Relaxed structures: P63/mmc Mg(0001) on P-3m1 HfS2(0001)

4 cells of Mg(0001) on 3 of HfS2(0001), with [2-1-10] along [1-100]; the film is strained by +0.1% and +0.1% in the plane and +0.1% along its normal. The learned potential PET-MAD placed the film on the substrate, for up to three pairs of terminations. DFT then relaxed up to 6 Å on each side of the interface, with the rest of the substrate held and the rest of the film rigid, and the same atoms of each slab alone.

The interface (Hf12Mg20S24), relaxed in r2SCAN+rVV10:
56
Lattice="0 6.287 0 -5.4447 -3.1435 0 0 0 48" pbc="T T F"
S -1.817 1.04 7.442
S -3.631 4.183 7.442
S -0.002 4.183 7.442
Hf -3.635 -0.014 8.877
Hf -1.82 3.13 8.877
Hf -0.005 6.273 8.877
S -3.633 2.088 10.312
S -0.003 2.088 10.312
S -1.818 5.232 10.312
S -3.63 -2.096 13.323
S -1.815 1.048 13.323
S 0 4.191 13.323
Hf -3.63 0 14.759
Hf 0 0 14.759
Hf -1.815 3.143 14.759
S -1.815 -1.048 16.195
S -3.63 2.096 16.195
S 0 2.096 16.195
S -3.63 -2.096 19.208
S -1.815 1.048 19.208
S 0 4.191 19.208
Hf -3.63 0 20.644
Hf 0 0 20.644
Hf -1.815 3.143 20.644
S -1.815 -1.048 22.08
S -3.63 2.096 22.08
S 0 2.096 22.08
S -5.44 1.049 24.99
S -1.815 1.05 24.992
S -3.629 4.189 24.991
Hf -3.628 0.001 26.395
Hf -5.442 3.142 26.396
Hf -1.814 3.144 26.395
S -3.631 2.097 27.885
S -1.817 -1.046 27.978
S -0.001 2.098 27.975
Mg -3.641 -1.047 30.23
Mg -0.903 0.516 30.233
Mg -0.916 3.649 30.228
Mg -3.635 2.089 30.428
Mg -4.559 -2.632 32.901
Mg -4.557 0.488 32.9
Mg -1.814 2.071 32.899
Mg -1.829 5.213 32.883
Mg -3.633 -1.055 35.535
Mg -0.911 0.517 35.535
Mg -3.633 2.089 35.535
Mg -0.911 3.66 35.535
Mg -4.539 0.516 38.131
Mg -1.816 2.088 38.131
Mg -4.539 3.659 38.131
Mg -1.816 5.231 38.131
Mg -3.632 -1.056 40.748
Mg -0.91 0.515 40.748
Mg -3.632 2.087 40.748
Mg -0.91 3.659 40.748

The strained slab of P63/mmc Mg(0001) alone (Mg20), relaxed in r2SCAN+rVV10:
20
Lattice="0 6.287 0 -5.4447 -3.1435 0 0 0 24" pbc="T T F"
Mg -3.641 -1.065 6.79
Mg -0.917 0.508 6.791
Mg -3.642 2.078 6.792
Mg -0.92 3.65 6.79
Mg -4.545 0.51 9.407
Mg -1.822 2.083 9.407
Mg -4.544 3.654 9.409
Mg -1.822 5.227 9.406
Mg -3.641 -1.068 11.997
Mg -0.918 0.504 11.997
Mg -3.641 2.076 11.997
Mg -0.918 3.648 11.997
Mg -4.546 0.503 14.594
Mg -1.824 2.075 14.594
Mg -4.546 3.647 14.594
Mg -1.824 5.218 14.594
Mg -3.64 -1.069 17.21
Mg -0.918 0.503 17.21
Mg -3.64 2.074 17.21
Mg -0.918 3.646 17.21
